Relaxed point defects in Zr6SiGe (Amm2)

Each is one defect in a periodic cell, named by the atoms that it adds and removes. Nearby atoms may have rearranged, and its site needn't be the most stable one. Unless it was free, the lattice is the bulk crystal's, which may come from another functional.

One Zr vacancy (Ge6Si6Zr35, net moment 1.3 μB), relaxed in r2SCAN:
47
Lattice="0 0 10.729 -8.5741 -5.5059 -5.3645 -17.1482 -22.0236 0" pbc="T T T"
Zr -21.406 -22.024 -4.691
Zr -12.839 -11.012 -4.693
Zr -18.898 -20.191 -3.892
Zr -10.336 -9.197 -3.891
Si -17.146 -18.351 -2.867
Si -8.561 -7.341 -2.86
Ge -21.445 -23.861 -2.502
Ge -12.883 -12.821 -2.481
Zr -23.229 -25.724 -1.475
Zr -19.65 -22.024 -1.463
Zr -14.653 -14.722 -1.455
Zr -11.056 -11.012 -1.47
Zr -17.202 -20.146 -0.707
Zr -8.539 -9.141 -0.679
Zr -8.561 -5.506 -0.706
Zr -21.448 -23.9 0.686
Zr -12.87 -12.93 0.653
Zr -10.361 -11.012 1.428
Zr -18.884 -22.024 1.456
Zr -15.394 -18.333 1.474
Zr -15.394 -14.703 1.474
Zr -23.952 -25.75 1.577
Zr -6.804 -7.285 1.577
Si -17.135 -20.189 2.504
Si -8.572 -9.179 2.498
Ge -21.406 -22.024 2.838
Ge -12.871 -14.68 2.862
Ge -4.309 -3.697 2.884
Zr -19.635 -20.163 3.886
Zr -14.661 -16.518 3.899
Zr -11.088 -12.825 3.867
Zr -11.088 -9.199 3.867
Zr -2.487 -1.861 3.886
Zr -8.609 -11.012 4.646
Zr -17.113 -18.388 4.685
Zr -8.628 -7.384 4.658
Zr -4.296 -3.588 6.018
Zr -12.873 -14.641 6.05
Zr -6.843 -5.506 6.719
Zr -15.376 -16.518 6.835
Zr -10.336 -12.827 6.838
Zr -1.749 -1.833 6.837
Si -17.186 -22.024 7.921
Si -8.574 -11.012 7.923
Ge -4.322 -5.506 8.13
Zr -14.653 -18.314 9.274
Zr -6.081 -7.311 9.254

One Ge vacancy (Ge5Si6Zr36, net moment 1.2 μB), relaxed in r2SCAN:
47
Lattice="0 0 10.729 -8.5741 -5.5059 -5.3645 -17.1482 -22.0236 0" pbc="T T T"
Zr -18.915 -20.179 -3.884
Zr -10.322 -9.203 -3.897
Si -17.16 -18.347 -2.87
Si -8.562 -7.335 -2.87
Ge -21.435 -23.909 -2.476
Ge -12.861 -12.869 -2.455
Zr -23.166 -25.867 -1.506
Zr -19.656 -22.024 -1.461
Zr -14.675 -14.702 -1.478
Zr -11.05 -11.012 -1.442
Zr -17.196 -20.147 -0.688
Zr -17.142 -16.518 -0.721
Zr -8.526 -9.135 -0.688
Zr -21.435 -23.923 0.642
Zr -12.861 -12.935 0.631
Zr -12.861 -16.518 0.705
Zr -4.287 -5.506 0.821
Zr -10.353 -11.012 1.434
Zr -23.974 -25.721 1.467
Zr -18.923 -22.024 1.461
Zr -15.382 -18.363 1.48
Zr -15.382 -14.673 1.48
Zr -6.826 -7.314 1.467
Si -17.136 -20.194 2.495
Si -8.586 -9.182 2.495
Si -17.125 -16.518 2.56
Ge -12.861 -14.632 2.888
Ge -4.287 -3.649 2.91
Zr -19.621 -20.208 3.887
Zr -14.64 -16.518 3.903
Zr -11.131 -12.675 3.859
Zr -11.131 -9.349 3.859
Zr -6.098 -5.506 3.922
Zr -2.473 -1.815 3.887
Zr -17.155 -22.024 4.643
Zr -17.1 -18.394 4.676
Zr -8.622 -7.382 4.676
Zr -12.861 -14.618 6.007
Zr -4.287 -3.583 5.996
Zr -15.373 -16.518 6.826
Zr -10.322 -12.82 6.832
Zr -6.795 -5.506 6.798
Zr -1.766 -1.845 6.845
Si -17.172 -22.024 7.925
Ge -12.861 -16.518 8.184
Zr -6.018 -7.169 9.223
Zr -14.675 -18.333 9.251

One Si vacancy (Ge6Si5Zr36, net moment 1 μB), relaxed in r2SCAN:
47
Lattice="0 0 10.729 -8.5741 -5.5059 -5.3645 -17.1482 -22.0236 0" pbc="T T T"
Zr -21.411 -22.024 -4.649
Zr -10.359 -9.23 -3.877
Si -17.148 -18.388 -2.883
Si -8.574 -7.39 -2.901
Ge -21.402 -23.843 -2.463
Ge -12.894 -12.831 -2.463
Zr -23.222 -25.713 -1.473
Zr -14.66 -14.692 -1.485
Zr -19.549 -22.024 -1.432
Zr -11.055 -11.012 -1.449
Zr -17.148 -19.991 -0.594
Zr -8.574 -9.105 -0.646
Zr -21.466 -23.916 0.667
Zr -12.83 -12.904 0.667
Zr -4.311 -5.506 0.715
Zr -18.891 -22.024 1.44
Zr -10.327 -11.012 1.45
Zr -24.038 -25.854 1.497
Zr -15.363 -18.3 1.488
Zr -15.363 -14.736 1.488
Zr -6.889 -7.182 1.497
Si -17.148 -20.14 2.464
Si -8.574 -9.142 2.481
Ge -12.86 -11.012 2.8
Ge -12.828 -14.698 2.901
Ge -4.32 -3.687 2.901
Zr -19.649 -20.207 3.892
Zr -14.667 -16.518 3.916
Zr -11.062 -12.837 3.879
Zr -11.062 -9.186 3.879
Zr -6.174 -5.506 3.933
Zr -2.501 -1.817 3.892
Zr 0 0 4.501
Zr -8.574 -11.012 4.636
Zr -17.148 -18.424 4.719
Zr -8.574 -7.539 4.77
Zr -12.892 -14.626 6.032
Zr -4.256 -3.614 6.032
Zr -15.395 -16.518 6.814
Zr -6.831 -5.506 6.804
Zr -18.833 -20.348 6.862
Zr -10.359 -12.794 6.852
Zr -1.685 -1.676 6.862
Si -8.574 -11.012 7.953
Ge -12.862 -16.518 8.165
Zr -14.66 -18.343 9.244
Zr -6.074 -7.323 9.256
